Relaxed structures from a DFT study of SiH3Cl adsorbed on Mo(110)

They can include metastable forms and reference structures, such as a clean host or a free molecule. Learned potentials proposed many of the starting structures, and made any amorphous part.

A slab (ClH3Mo64Si), relaxed in rev-vdW-DF2 with the first 32 atoms held:
69
Lattice="10.9074 0 0 -3.6358 10.2836 0 0 0 25" pbc="T T F"
Mo 0 0 6
Mo 2.727 0 6
Mo 5.454 0 6
Mo 8.181 0 6
Mo -0.909 2.571 6
Mo 1.818 2.571 6
Mo 4.545 2.571 6
Mo 7.272 2.571 6
Mo -1.818 5.142 6
Mo 0.909 5.142 6
Mo 3.636 5.142 6
Mo 6.363 5.142 6
Mo -2.727 7.713 6
Mo 0 7.713 6
Mo 2.727 7.713 6
Mo 5.454 7.713 6
Mo 0.909 1.285 8.226
Mo 3.636 1.285 8.226
Mo 6.363 1.285 8.226
Mo 9.089 1.285 8.226
Mo 0 3.856 8.226
Mo 2.727 3.856 8.226
Mo 5.454 3.856 8.226
Mo 8.181 3.856 8.226
Mo -0.909 6.427 8.226
Mo 1.818 6.427 8.226
Mo 4.545 6.427 8.226
Mo 7.272 6.427 8.226
Mo -1.818 8.998 8.226
Mo 0.909 8.998 8.226
Mo 3.636 8.998 8.226
Mo 6.363 8.998 8.226
Mo 6.356 5.117 10.442
Mo 0.018 0.006 10.455
Mo 2.735 0.006 10.457
Mo 1.819 2.572 10.466
Mo 4.542 2.565 10.469
Mo 7.275 2.561 10.455
Mo 9.998 2.567 10.459
Mo 0.911 5.145 10.459
Mo 3.633 5.143 10.463
Mo 9.084 5.143 10.469
Mo -0.011 7.72 10.472
Mo 2.726 7.713 10.46
Mo 5.454 7.694 10.462
Mo 8.17 7.727 10.475
Mo 1.818 10.28 10.462
Mo 4.549 10.281 10.457
Mo 0.929 1.291 12.588
Mo 3.649 1.301 12.601
Mo 6.379 1.292 12.594
Mo 9.083 1.314 12.616
Mo 0.031 3.842 12.598
Mo 8.205 3.825 12.623
Mo 2.735 3.861 12.61
Mo 5.447 3.871 12.593
Mo -0.87 6.394 12.61
Mo 1.82 6.423 12.61
Mo 4.537 6.427 12.609
Mo 0.925 8.995 12.596
Mo 3.598 9.003 12.605
Mo 6.306 9.061 12.629
Mo 7.266 6.394 12.654
Mo -1.803 9.015 12.676
H 8.518 5.485 13.747
H 6.272 9.23 14.496
Si 7.035 7.771 14.701
Cl -1.842 8.664 15.223
H 6.558 7.561 16.105

A slab (ClH3Mo64Si), relaxed in rev-vdW-DF2 with the first 32 atoms held:
69
Lattice="10.9074 0 0 -3.6358 10.2836 0 0 0 25" pbc="T T F"
Mo 0 0 6
Mo 2.727 0 6
Mo 5.454 0 6
Mo 8.181 0 6
Mo -0.909 2.571 6
Mo 1.818 2.571 6
Mo 4.545 2.571 6
Mo 7.272 2.571 6
Mo -1.818 5.142 6
Mo 0.909 5.142 6
Mo 3.636 5.142 6
Mo 6.363 5.142 6
Mo -2.727 7.713 6
Mo 0 7.713 6
Mo 2.727 7.713 6
Mo 5.454 7.713 6
Mo 0.909 1.285 8.226
Mo 3.636 1.285 8.226
Mo 6.363 1.285 8.226
Mo 9.089 1.285 8.226
Mo 0 3.856 8.226
Mo 2.727 3.856 8.226
Mo 5.454 3.856 8.226
Mo 8.181 3.856 8.226
Mo -0.909 6.427 8.226
Mo 1.818 6.427 8.226
Mo 4.545 6.427 8.226
Mo 7.272 6.427 8.226
Mo -1.818 8.998 8.226
Mo 0.909 8.998 8.226
Mo 3.636 8.998 8.226
Mo 6.363 8.998 8.226
Mo 9.99 2.577 10.443
Mo 0.931 5.16 10.446
Mo 4.535 10.257 10.447
Mo 2.72 0.005 10.466
Mo 5.448 0.002 10.473
Mo 10.903 0.005 10.468
Mo 1.811 2.574 10.469
Mo 4.543 2.573 10.458
Mo 7.275 2.554 10.472
Mo -1.801 5.144 10.472
Mo 3.639 5.139 10.457
Mo 6.368 5.138 10.459
Mo -0.004 7.717 10.473
Mo 2.729 7.712 10.473
Mo 5.458 7.71 10.457
Mo 8.179 7.714 10.458
Mo 9.098 1.245 12.648
Mo 0.931 1.271 12.634
Mo 3.617 1.287 12.611
Mo 6.339 1.286 12.593
Mo 2.759 3.846 12.609
Mo 0.042 3.864 12.649
Mo 5.417 3.862 12.619
Mo 8.085 3.923 12.645
Mo -0.919 6.45 12.593
Mo 1.825 6.429 12.593
Mo 4.55 6.424 12.596
Mo 7.255 6.46 12.619
Mo -1.825 9.016 12.611
Mo 0.911 8.997 12.602
Mo 3.636 8.991 12.593
Mo 6.383 8.972 12.609
H 8.668 1.373 14.409
H -0.23 4.241 14.404
Si 9.594 2.86 14.491
H 8.207 3.836 14.509
Cl 9.817 2.706 16.543

A slab (ClH3Mo64Si), relaxed in rev-vdW-DF2 with the first 32 atoms held:
69
Lattice="10.9074 0 0 -3.6358 10.2836 0 0 0 25" pbc="T T F"
Mo 0 0 6
Mo 2.727 0 6
Mo 5.454 0 6
Mo 8.181 0 6
Mo -0.909 2.571 6
Mo 1.818 2.571 6
Mo 4.545 2.571 6
Mo 7.272 2.571 6
Mo -1.818 5.142 6
Mo 0.909 5.142 6
Mo 3.636 5.142 6
Mo 6.363 5.142 6
Mo -2.727 7.713 6
Mo 0 7.713 6
Mo 2.727 7.713 6
Mo 5.454 7.713 6
Mo 0.909 1.285 8.226
Mo 3.636 1.285 8.226
Mo 6.363 1.285 8.226
Mo 9.089 1.285 8.226
Mo 0 3.856 8.226
Mo 2.727 3.856 8.226
Mo 5.454 3.856 8.226
Mo 8.181 3.856 8.226
Mo -0.909 6.427 8.226
Mo 1.818 6.427 8.226
Mo 4.545 6.427 8.226
Mo 7.272 6.427 8.226
Mo -1.818 8.998 8.226
Mo 0.909 8.998 8.226
Mo 3.636 8.998 8.226
Mo 6.363 8.998 8.226
Mo -0.897 2.592 10.435
Mo 6.367 5.157 10.434
Mo 2.712 7.691 10.431
Mo -0.932 10.275 10.431
Mo 4.544 10.276 10.426
Mo 5.443 0.005 10.491
Mo 10.899 0.005 10.467
Mo 1.831 2.564 10.472
Mo 4.556 2.561 10.483
Mo 7.269 2.568 10.482
Mo -1.821 5.148 10.467
Mo 0.914 5.128 10.461
Mo 3.649 5.133 10.468
Mo -0.007 7.72 10.469
Mo 5.451 7.708 10.474
Mo 8.167 7.72 10.467
Mo 0.96 1.287 12.599
Mo 3.62 1.281 12.643
Mo 9.116 1.329 12.632
Mo 0.012 3.871 12.593
Mo 2.661 3.921 12.623
Mo 5.45 3.856 12.639
Mo 8.178 3.894 12.59
Mo -0.922 6.441 12.593
Mo 1.846 6.417 12.609
Mo 4.599 6.377 12.602
Mo 7.273 6.425 12.62
Mo -1.847 9.009 12.611
Mo 0.848 9.018 12.603
Mo 3.611 8.959 12.643
Mo 6.426 1.223 12.685
Mo 6.361 8.975 12.665
H 2.168 8.086 13.702
H 9.099 1.446 14.468
Cl 5.051 2.206 14.546
Si 4.681 10.204 14.497
H 4.601 10.19 15.993
